Relaxed structures from a DFT study of BOC(CH3)(CHC(CH3)(O)) adsorbed on Ir(111)

They can include metastable forms and reference structures, such as a clean host or a free molecule. Learned potentials proposed many of the starting structures, and made any amorphous part.

A slab (BC5H7Ir96O2), relaxed in rev-vdW-DF2 with the first 64 atoms held:
111
Lattice="10.9144 0 0 -5.4572 9.4522 0 0 0 30" pbc="T T F"
Ir 1.364 0.788 6
Ir 4.093 0.788 6
Ir 6.822 0.788 6
Ir 9.55 0.788 6
Ir 0 3.151 6
Ir 2.729 3.151 6
Ir 5.457 3.151 6
Ir 8.186 3.151 6
Ir -1.364 5.514 6
Ir 1.364 5.514 6
Ir 4.093 5.514 6
Ir 6.822 5.514 6
Ir -2.729 7.877 6
Ir 0 7.877 6
Ir 2.729 7.877 6
Ir 5.457 7.877 6
Ir 0 0 8.228
Ir 2.729 0 8.228
Ir 5.457 0 8.228
Ir 8.186 0 8.228
Ir -1.364 2.363 8.228
Ir 1.364 2.363 8.228
Ir 4.093 2.363 8.228
Ir 6.822 2.363 8.228
Ir -2.729 4.726 8.228
Ir 0 4.726 8.228
Ir 2.729 4.726 8.228
Ir 5.457 4.726 8.228
Ir -4.093 7.089 8.228
Ir -1.364 7.089 8.228
Ir 1.364 7.089 8.228
Ir 4.093 7.089 8.228
Ir 0 1.575 10.456
Ir 2.729 1.575 10.456
Ir 5.457 1.575 10.456
Ir 8.186 1.575 10.456
Ir -1.364 3.938 10.456
Ir 1.364 3.938 10.456
Ir 4.093 3.938 10.456
Ir 6.822 3.938 10.456
Ir -2.729 6.301 10.456
Ir 0 6.301 10.456
Ir 2.729 6.301 10.456
Ir 5.457 6.301 10.456
Ir -4.093 8.665 10.456
Ir -1.364 8.665 10.456
Ir 1.364 8.665 10.456
Ir 4.093 8.665 10.456
Ir 1.364 0.788 12.684
Ir 4.093 0.788 12.684
Ir 6.822 0.788 12.684
Ir 9.55 0.788 12.684
Ir 0 3.151 12.684
Ir 2.729 3.151 12.684
Ir 5.457 3.151 12.684
Ir 8.186 3.151 12.684
Ir -1.364 5.514 12.684
Ir 1.364 5.514 12.684
Ir 4.093 5.514 12.684
Ir 6.822 5.514 12.684
Ir -2.729 7.877 12.684
Ir 0 7.877 12.684
Ir 2.729 7.877 12.684
Ir 5.457 7.877 12.684
Ir 2.715 0.002 14.862
Ir -1.361 2.37 14.919
Ir 1.361 2.365 14.901
Ir 4.096 2.353 14.897
Ir 6.829 2.358 14.895
Ir -2.712 4.738 14.923
Ir -0.016 4.73 14.934
Ir 2.718 4.728 14.897
Ir 5.461 4.728 14.882
Ir -4.066 7.078 14.925
Ir -1.361 7.084 14.932
Ir 1.352 7.083 14.922
Ir 4.092 7.084 14.9
Ir 0.002 9.435 14.907
Ir 2.74 9.448 14.862
Ir 5.462 9.438 14.901
Ir 6.785 3.922 17.047
Ir 0.025 1.531 17.077
Ir 8.184 1.531 17.054
Ir 2.738 1.563 17.071
Ir 5.467 1.597 17.085
Ir -1.341 3.873 17.128
Ir 1.396 3.915 17.079
Ir 4.098 3.928 17.074
Ir 2.769 6.274 17.086
Ir 5.458 6.288 17.076
Ir -4.069 8.653 17.076
Ir -1.387 8.705 17.114
Ir 4.096 8.653 17.073
Ir -2.726 6.276 17.244
Ir 0.019 6.265 17.242
Ir 1.415 8.667 17.154
B 0.036 8.126 18.564
O -1.876 3.749 19.195
C -2.007 6.119 19.315
C -0.486 6.299 19.336
C -2.467 4.784 19.652
O -0.221 7.67 19.815
H 0.29 4.342 19.916
H -2.515 6.912 19.881
H 1.407 5.714 20.148
C 0.358 5.395 20.212
H 6.852 3.603 20.472
H 6.594 5.387 20.548
C 7.332 4.578 20.628
H 0.028 5.501 21.262
H 7.753 4.606 21.649

A slab (BC5H7Ir96O2), relaxed in rev-vdW-DF2 with the first 64 atoms held:
111
Lattice="10.9144 0 0 -5.4572 9.4522 0 0 0 30" pbc="T T F"
Ir 1.364 0.788 6
Ir 4.093 0.788 6
Ir 6.822 0.788 6
Ir 9.55 0.788 6
Ir 0 3.151 6
Ir 2.729 3.151 6
Ir 5.457 3.151 6
Ir 8.186 3.151 6
Ir -1.364 5.514 6
Ir 1.364 5.514 6
Ir 4.093 5.514 6
Ir 6.822 5.514 6
Ir -2.729 7.877 6
Ir 0 7.877 6
Ir 2.729 7.877 6
Ir 5.457 7.877 6
Ir 0 0 8.228
Ir 2.729 0 8.228
Ir 5.457 0 8.228
Ir 8.186 0 8.228
Ir -1.364 2.363 8.228
Ir 1.364 2.363 8.228
Ir 4.093 2.363 8.228
Ir 6.822 2.363 8.228
Ir -2.729 4.726 8.228
Ir 0 4.726 8.228
Ir 2.729 4.726 8.228
Ir 5.457 4.726 8.228
Ir -4.093 7.089 8.228
Ir -1.364 7.089 8.228
Ir 1.364 7.089 8.228
Ir 4.093 7.089 8.228
Ir 0 1.575 10.456
Ir 2.729 1.575 10.456
Ir 5.457 1.575 10.456
Ir 8.186 1.575 10.456
Ir -1.364 3.938 10.456
Ir 1.364 3.938 10.456
Ir 4.093 3.938 10.456
Ir 6.822 3.938 10.456
Ir -2.729 6.301 10.456
Ir 0 6.301 10.456
Ir 2.729 6.301 10.456
Ir 5.457 6.301 10.456
Ir -4.093 8.665 10.456
Ir -1.364 8.665 10.456
Ir 1.364 8.665 10.456
Ir 4.093 8.665 10.456
Ir 1.364 0.788 12.684
Ir 4.093 0.788 12.684
Ir 6.822 0.788 12.684
Ir 9.55 0.788 12.684
Ir 0 3.151 12.684
Ir 2.729 3.151 12.684
Ir 5.457 3.151 12.684
Ir 8.186 3.151 12.684
Ir -1.364 5.514 12.684
Ir 1.364 5.514 12.684
Ir 4.093 5.514 12.684
Ir 6.822 5.514 12.684
Ir -2.729 7.877 12.684
Ir 0 7.877 12.684
Ir 2.729 7.877 12.684
Ir 5.457 7.877 12.684
Ir -1.353 2.368 14.892
Ir 1.382 2.369 14.906
Ir 4.087 2.36 14.884
Ir 6.819 2.365 14.889
Ir -2.727 4.725 14.898
Ir 0.022 4.733 14.899
Ir 2.735 4.732 14.916
Ir 5.451 4.739 14.9
Ir -1.357 7.083 14.906
Ir 1.387 7.074 14.918
Ir 4.105 7.077 14.909
Ir 6.823 7.084 14.919
Ir -5.447 9.449 14.91
Ir -2.75 9.435 14.943
Ir -0.004 9.446 14.899
Ir 2.731 9.448 14.88
Ir 4.069 8.725 17.041
Ir 2.746 1.548 17.081
Ir 0.011 1.599 17.082
Ir 5.472 1.564 17.078
Ir 8.194 1.585 17.07
Ir -1.344 3.933 17.079
Ir 4.168 3.869 17.111
Ir 6.844 3.923 17.076
Ir -2.689 6.272 17.077
Ir -0.003 6.31 17.084
Ir 5.475 6.295 17.135
Ir -1.34 8.655 17.085
Ir 1.371 8.676 17.069
Ir 1.347 3.918 17.178
Ir -4.095 8.648 17.158
Ir 2.775 6.375 17.251
B 2.752 4.625 18.538
C 5.035 6.487 19.183
C 3.486 6.428 19.311
O -4.402 8.427 19.27
H 5.415 5.568 19.673
O 3.09 5.091 19.783
C 5.778 7.6 19.856
H 3.095 8.475 19.906
H 1.697 7.38 20.041
C 2.785 7.453 20.174
H 3.015 7.264 21.237
C 5.753 7.704 21.356
H 5.192 8.607 21.643
H -4.133 7.83 21.724
H 5.288 6.829 21.823

A slab (BC5H7Ir96O2), relaxed in rev-vdW-DF2 with the first 64 atoms held:
111
Lattice="10.9144 0 0 -5.4572 9.4522 0 0 0 30" pbc="T T F"
Ir 1.364 0.788 6
Ir 4.093 0.788 6
Ir 6.822 0.788 6
Ir 9.55 0.788 6
Ir 0 3.151 6
Ir 2.729 3.151 6
Ir 5.457 3.151 6
Ir 8.186 3.151 6
Ir -1.364 5.514 6
Ir 1.364 5.514 6
Ir 4.093 5.514 6
Ir 6.822 5.514 6
Ir -2.729 7.877 6
Ir 0 7.877 6
Ir 2.729 7.877 6
Ir 5.457 7.877 6
Ir 0 0 8.228
Ir 2.729 0 8.228
Ir 5.457 0 8.228
Ir 8.186 0 8.228
Ir -1.364 2.363 8.228
Ir 1.364 2.363 8.228
Ir 4.093 2.363 8.228
Ir 6.822 2.363 8.228
Ir -2.729 4.726 8.228
Ir 0 4.726 8.228
Ir 2.729 4.726 8.228
Ir 5.457 4.726 8.228
Ir -4.093 7.089 8.228
Ir -1.364 7.089 8.228
Ir 1.364 7.089 8.228
Ir 4.093 7.089 8.228
Ir 0 1.575 10.456
Ir 2.729 1.575 10.456
Ir 5.457 1.575 10.456
Ir 8.186 1.575 10.456
Ir -1.364 3.938 10.456
Ir 1.364 3.938 10.456
Ir 4.093 3.938 10.456
Ir 6.822 3.938 10.456
Ir -2.729 6.301 10.456
Ir 0 6.301 10.456
Ir 2.729 6.301 10.456
Ir 5.457 6.301 10.456
Ir -4.093 8.665 10.456
Ir -1.364 8.665 10.456
Ir 1.364 8.665 10.456
Ir 4.093 8.665 10.456
Ir 1.364 0.788 12.684
Ir 4.093 0.788 12.684
Ir 6.822 0.788 12.684
Ir 9.55 0.788 12.684
Ir 0 3.151 12.684
Ir 2.729 3.151 12.684
Ir 5.457 3.151 12.684
Ir 8.186 3.151 12.684
Ir -1.364 5.514 12.684
Ir 1.364 5.514 12.684
Ir 4.093 5.514 12.684
Ir 6.822 5.514 12.684
Ir -2.729 7.877 12.684
Ir 0 7.877 12.684
Ir 2.729 7.877 12.684
Ir 5.457 7.877 12.684
Ir 2.731 0.018 14.929
Ir 5.459 0.003 14.895
Ir -1.36 2.362 14.891
Ir 1.378 2.369 14.898
Ir 6.809 2.366 14.883
Ir -2.731 4.728 14.888
Ir 0.011 4.717 14.906
Ir 2.735 4.711 14.919
Ir 5.443 4.713 14.93
Ir -4.084 7.074 14.889
Ir -1.365 7.083 14.9
Ir 1.372 7.079 14.895
Ir 4.09 7.068 14.885
Ir -5.45 9.447 14.89
Ir 2.733 9.451 14.895
Ir 4.085 2.372 14.952
Ir 2.718 1.548 17.14
Ir 5.5 1.524 17.073
Ir -0.028 1.555 17.053
Ir 8.191 1.565 17.079
Ir -1.348 3.925 17.072
Ir 6.919 3.904 17.14
Ir -2.686 6.31 17.077
Ir 0.018 6.298 17.079
Ir 2.72 6.341 17.064
Ir 5.476 6.367 17.137
Ir -4.087 8.644 17.07
Ir -1.336 8.644 17.078
Ir 1.381 8.655 17.079
Ir 4.11 8.654 17.076
Ir 1.363 3.934 17.158
Ir 4.128 3.906 17.331
B 5.738 4.891 18.557
O 2.114 1.939 19.062
C 1.867 3.287 19.186
C 3.098 4.125 19.293
C 4.416 3.63 19.555
H 2.923 5.177 19.552
H 5.802 2.018 19.82
H -0.138 3.052 19.95
O 5.385 4.634 19.864
H 4.07 1.535 19.975
C 4.803 2.323 20.17
C 0.786 3.589 20.205
H 0.57 4.666 20.246
H 1.125 3.251 21.2
H 4.877 2.493 21.259

A slab (BC5H7Ir96O2), relaxed in rev-vdW-DF2 with the first 64 atoms held:
111
Lattice="10.9144 0 0 -5.4572 9.4522 0 0 0 30" pbc="T T F"
Ir 1.364 0.788 6
Ir 4.093 0.788 6
Ir 6.822 0.788 6
Ir 9.55 0.788 6
Ir 0 3.151 6
Ir 2.729 3.151 6
Ir 5.457 3.151 6
Ir 8.186 3.151 6
Ir -1.364 5.514 6
Ir 1.364 5.514 6
Ir 4.093 5.514 6
Ir 6.822 5.514 6
Ir -2.729 7.877 6
Ir 0 7.877 6
Ir 2.729 7.877 6
Ir 5.457 7.877 6
Ir 0 0 8.228
Ir 2.729 0 8.228
Ir 5.457 0 8.228
Ir 8.186 0 8.228
Ir -1.364 2.363 8.228
Ir 1.364 2.363 8.228
Ir 4.093 2.363 8.228
Ir 6.822 2.363 8.228
Ir -2.729 4.726 8.228
Ir 0 4.726 8.228
Ir 2.729 4.726 8.228
Ir 5.457 4.726 8.228
Ir -4.093 7.089 8.228
Ir -1.364 7.089 8.228
Ir 1.364 7.089 8.228
Ir 4.093 7.089 8.228
Ir 0 1.575 10.456
Ir 2.729 1.575 10.456
Ir 5.457 1.575 10.456
Ir 8.186 1.575 10.456
Ir -1.364 3.938 10.456
Ir 1.364 3.938 10.456
Ir 4.093 3.938 10.456
Ir 6.822 3.938 10.456
Ir -2.729 6.301 10.456
Ir 0 6.301 10.456
Ir 2.729 6.301 10.456
Ir 5.457 6.301 10.456
Ir -4.093 8.665 10.456
Ir -1.364 8.665 10.456
Ir 1.364 8.665 10.456
Ir 4.093 8.665 10.456
Ir 1.364 0.788 12.684
Ir 4.093 0.788 12.684
Ir 6.822 0.788 12.684
Ir 9.55 0.788 12.684
Ir 0 3.151 12.684
Ir 2.729 3.151 12.684
Ir 5.457 3.151 12.684
Ir 8.186 3.151 12.684
Ir -1.364 5.514 12.684
Ir 1.364 5.514 12.684
Ir 4.093 5.514 12.684
Ir 6.822 5.514 12.684
Ir -2.729 7.877 12.684
Ir 0 7.877 12.684
Ir 2.729 7.877 12.684
Ir 5.457 7.877 12.684
Ir 8.192 0.001 14.918
Ir 10.907 0.005 14.923
Ir -1.357 2.352 14.939
Ir 1.353 2.358 14.908
Ir 4.096 2.364 14.887
Ir 6.826 2.359 14.881
Ir -2.708 4.71 14.909
Ir -0.015 4.712 14.925
Ir 2.719 4.732 14.893
Ir 5.464 4.73 14.895
Ir -4.087 7.084 14.895
Ir -1.352 7.081 14.899
Ir 1.375 7.096 14.907
Ir 4.087 7.093 14.878
Ir -2.725 9.446 14.901
Ir 0.022 9.449 14.904
Ir 0.065 1.554 17.125
Ir 2.765 1.571 17.065
Ir 5.424 1.584 17.058
Ir 8.134 1.658 17.139
Ir 4.095 3.939 17.071
Ir 1.395 3.954 17.066
Ir 6.791 3.979 17.05
Ir -2.704 6.299 17.081
Ir 0.01 6.312 17.091
Ir 2.743 6.275 17.077
Ir 5.458 6.306 17.079
Ir -4.056 8.631 17.074
Ir 4.156 8.617 17.142
Ir -1.337 8.654 17.084
Ir 1.364 8.648 17.198
Ir -1.35 3.918 17.259
B 8.351 0.056 18.543
O 0.293 1.726 19.215
C 8.189 2.057 19.217
C -1.624 3.143 19.297
H 6.616 3.507 19.634
O 8.521 0.716 19.744
H 6.103 1.798 19.762
C -0.355 2.625 19.812
C 6.934 2.497 19.945
H -1.978 3.991 19.901
H 7.148 2.512 21.029
H 0.336 4.221 21.02
C 0.189 3.132 21.106
H 1.142 2.646 21.346
H -0.54 2.967 21.914

A slab (BC5H7Ir96O2), relaxed in rev-vdW-DF2 with the first 64 atoms held:
111
Lattice="10.9144 0 0 -5.4572 9.4522 0 0 0 30" pbc="T T F"
Ir 1.364 0.788 6
Ir 4.093 0.788 6
Ir 6.822 0.788 6
Ir 9.55 0.788 6
Ir 0 3.151 6
Ir 2.729 3.151 6
Ir 5.457 3.151 6
Ir 8.186 3.151 6
Ir -1.364 5.514 6
Ir 1.364 5.514 6
Ir 4.093 5.514 6
Ir 6.822 5.514 6
Ir -2.729 7.877 6
Ir 0 7.877 6
Ir 2.729 7.877 6
Ir 5.457 7.877 6
Ir 0 0 8.228
Ir 2.729 0 8.228
Ir 5.457 0 8.228
Ir 8.186 0 8.228
Ir -1.364 2.363 8.228
Ir 1.364 2.363 8.228
Ir 4.093 2.363 8.228
Ir 6.822 2.363 8.228
Ir -2.729 4.726 8.228
Ir 0 4.726 8.228
Ir 2.729 4.726 8.228
Ir 5.457 4.726 8.228
Ir -4.093 7.089 8.228
Ir -1.364 7.089 8.228
Ir 1.364 7.089 8.228
Ir 4.093 7.089 8.228
Ir 0 1.575 10.456
Ir 2.729 1.575 10.456
Ir 5.457 1.575 10.456
Ir 8.186 1.575 10.456
Ir -1.364 3.938 10.456
Ir 1.364 3.938 10.456
Ir 4.093 3.938 10.456
Ir 6.822 3.938 10.456
Ir -2.729 6.301 10.456
Ir 0 6.301 10.456
Ir 2.729 6.301 10.456
Ir 5.457 6.301 10.456
Ir -4.093 8.665 10.456
Ir -1.364 8.665 10.456
Ir 1.364 8.665 10.456
Ir 4.093 8.665 10.456
Ir 1.364 0.788 12.684
Ir 4.093 0.788 12.684
Ir 6.822 0.788 12.684
Ir 9.55 0.788 12.684
Ir 0 3.151 12.684
Ir 2.729 3.151 12.684
Ir 5.457 3.151 12.684
Ir 8.186 3.151 12.684
Ir -1.364 5.514 12.684
Ir 1.364 5.514 12.684
Ir 4.093 5.514 12.684
Ir 6.822 5.514 12.684
Ir -2.729 7.877 12.684
Ir 0 7.877 12.684
Ir 2.729 7.877 12.684
Ir 5.457 7.877 12.684
Ir -0.001 0.014 14.896
Ir 2.733 0.007 14.891
Ir 5.462 0.021 14.914
Ir 8.2 0.01 14.896
Ir -1.363 2.361 14.903
Ir 1.354 2.363 14.902
Ir 4.1 2.378 14.94
Ir 6.837 2.365 14.89
Ir 0.01 4.71 14.886
Ir 2.755 4.709 14.936
Ir 5.465 4.718 14.906
Ir 8.163 4.702 14.925
Ir -4.087 7.089 14.896
Ir -1.364 7.084 14.887
Ir 1.365 7.087 14.888
Ir 4.096 7.092 14.893
Ir 5.443 1.519 17.107
Ir 2.697 1.557 17.086
Ir 1.384 3.948 17.079
Ir -1.344 4.021 17.112
Ir -2.722 6.314 17.071
Ir 0.005 6.297 17.074
Ir 2.73 6.309 17.074
Ir 5.469 6.345 17.059
Ir -1.365 8.645 17.073
Ir 1.374 8.616 17.06
Ir 4.107 8.633 17.072
Ir -4.083 8.674 17.086
Ir 8.171 1.5 17.167
Ir 0.037 1.561 17.2
Ir 6.822 3.947 17.213
Ir 4.087 3.959 17.166
B -1.34 2.466 18.523
C 6.504 2.572 18.937
H 5.59 1.849 18.997
O 4.663 4.079 19.15
C 7.744 1.786 19.257
C 5.987 3.907 19.29
O 8.908 2.508 19.734
H 1.232 9.417 19.809
C 7.545 0.574 20.139
H 6.443 5.824 20.125
H 2.989 9.399 20.126
C 6.652 4.764 20.329
H 7.735 4.596 20.353
H 7.368 0.915 21.174
H 6.223 4.514 21.315
